Relaxed surfaces of HfTi3 (R-3m)

Miller indices refer to the conventional cell with roughly a = 4.7 Å, c = 23.2 Å. A slab's termination, or an adsorbate's site, needn't be the most stable one. Unless it was free, the lattice is the bulk crystal's, which may come from another functional.

A (11-20) slab (10 Hf and 30 Ti atoms, net moment 0.7 μB), relaxed in r2SCAN with the first 8 atoms held:
40
Lattice="8.1042 0 0 2.7014 7.9726 0 0 0 24.3579" pbc="T T F"
Ti 2.701 0.185 12.179
Hf 8.104 1.504 12.179
Ti 5.403 2.646 12.179
Ti 2.701 3.398 12.179
Ti 8.104 4.575 12.179
Ti 5.403 5.326 12.179
Hf 2.701 6.469 12.179
Ti 8.104 7.788 12.179
Ti 2.771 0.174 7.532
Hf 8.258 1.592 7.636
Ti 5.419 2.275 7.643
Ti 5.46 5.164 7.599
Hf 2.863 6.461 7.594
Ti 8.208 7.387 7.618
Ti 2.706 3.43 7.757
Ti 8.17 4.516 7.758
Ti 6.555 0.636 9.696
Hf 3.785 1.64 9.845
Ti 6.506 3.536 9.784
Ti 3.917 4.773 9.845
Ti 9.317 5.801 9.774
Hf 6.563 6.553 9.814
Ti 3.926 7.882 9.815
Ti 1.15 2.985 9.912
Ti 1.15 2.985 14.446
Hf 3.785 1.64 14.513
Ti 3.917 4.773 14.512
Hf 6.563 6.553 14.544
Ti 3.926 7.882 14.543
Ti 6.506 3.536 14.574
Ti 9.317 5.801 14.584
Ti 6.555 0.636 14.662
Ti 2.706 3.43 16.601
Ti 8.17 4.516 16.6
Hf 8.258 1.592 16.722
Ti 5.419 2.275 16.715
Ti 8.208 7.387 16.74
Ti 2.771 0.174 16.826
Ti 5.46 5.164 16.759
Hf 2.863 6.461 16.764

A (01-18) slab (10 Hf and 30 Ti atoms), relaxed in r2SCAN with the first 8 atoms held:
40
Lattice="4.6789 0 0 0 13.4284 0 0 0 25.128" pbc="T T F"
Ti 0 3.055 12.312
Ti 2.339 11.542 12.439
Ti 2.339 8.224 12.492
Hf 2.339 4.925 12.571
Ti 0 10.009 12.636
Hf 0 13.308 12.557
Ti 0 6.691 12.689
Ti 2.339 1.749 12.816
Ti 0 13.36 7.41
Ti 2.339 4.505 7.475
Hf 0 6.272 7.884
Ti 2.339 1.411 7.979
Ti 2.339 8.207 8.001
Ti 0 9.879 8.002
Hf 2.339 11.773 8.07
Ti 0 3.215 8.175
Ti 0 1.225 9.849
Ti 2.339 6.263 9.816
Ti 2.339 9.956 10.113
Ti 0 11.678 10.059
Hf 2.339 3.08 10.187
Hf 0 8.098 10.193
Ti 0 4.993 10.494
Ti 2.339 13.402 10.516
Ti 0 4.831 14.612
Ti 2.339 13.239 14.634
Hf 0 1.725 14.94
Hf 2.339 10.132 14.935
Ti 0 8.275 15.015
Ti 2.339 6.554 15.07
Ti 2.339 3.579 15.28
Ti 0 11.969 15.313
Ti 2.339 1.587 16.953
Ti 0 3.392 17.149
Hf 0 6.458 17.059
Ti 2.339 8.352 17.126
Ti 0 10.024 17.127
Hf 2.339 11.959 17.245
Ti 0 0.298 17.654
Ti 2.339 4.872 17.719

A (10-14) slab (8 Hf and 24 Ti atoms), relaxed in r2SCAN with the first 16 atoms held:
32
Lattice="4.6789 0 0 0 9.6308 0 0 0 26.9143" pbc="T T F"
Ti 2.339 1.433 10.854
Ti 0 3.787 10.891
Hf 2.339 6.113 10.946
Ti 0 8.268 11.117
Ti 2.339 8.72 12.443
Hf 0 1.245 12.614
Ti 2.339 3.571 12.669
Ti 0 5.925 12.705
Ti 0 3.706 14.209
Ti 2.339 6.06 14.245
Hf 0 8.386 14.301
Ti 2.339 0.911 14.472
Ti 0 1.363 15.797
Hf 2.339 3.518 15.968
Ti 0 5.844 16.023
Ti 2.339 8.198 16.06
Ti 0 8.777 7.549
Ti 2.339 1.478 7.7
Hf 0 3.811 7.719
Ti 2.339 6.032 7.746
Ti 0 6.438 9.1
Ti 0 1.325 9.323
Ti 2.339 3.66 9.298
Hf 2.339 8.59 9.278
Hf 2.339 1.041 17.636
Ti 2.339 5.97 17.617
Ti 0 8.306 17.591
Ti 0 3.192 17.814
Ti 2.339 3.599 19.168
Hf 0 5.82 19.195
Ti 2.339 8.153 19.214
Ti 0 0.853 19.366

A (0001) slab (4 Hf and 12 Ti atoms, net moment 1.5 μB), relaxed in r2SCAN with the first 6 atoms held:
16
Lattice="4.6789 0 0 -2.3395 4.0521 0 0 0 29.8025" pbc="T T F"
Ti 0 2.701 12.642
Ti 0 0 13.011
Hf 2.339 1.351 14.33
Ti 0 2.701 15.473
Ti 0 0 16.224
Ti 2.339 1.351 17.401
Ti 0 0 7.465
Ti 2.339 1.351 8.46
Ti 0 2.701 9.466
Ti 0 0 10.112
Hf 2.339 1.351 11.349
Ti 0 2.701 18.099
Hf 0 0 19.301
Ti 2.339 1.351 20.721
Ti 0 2.701 20.867
Hf 0 0 22.187
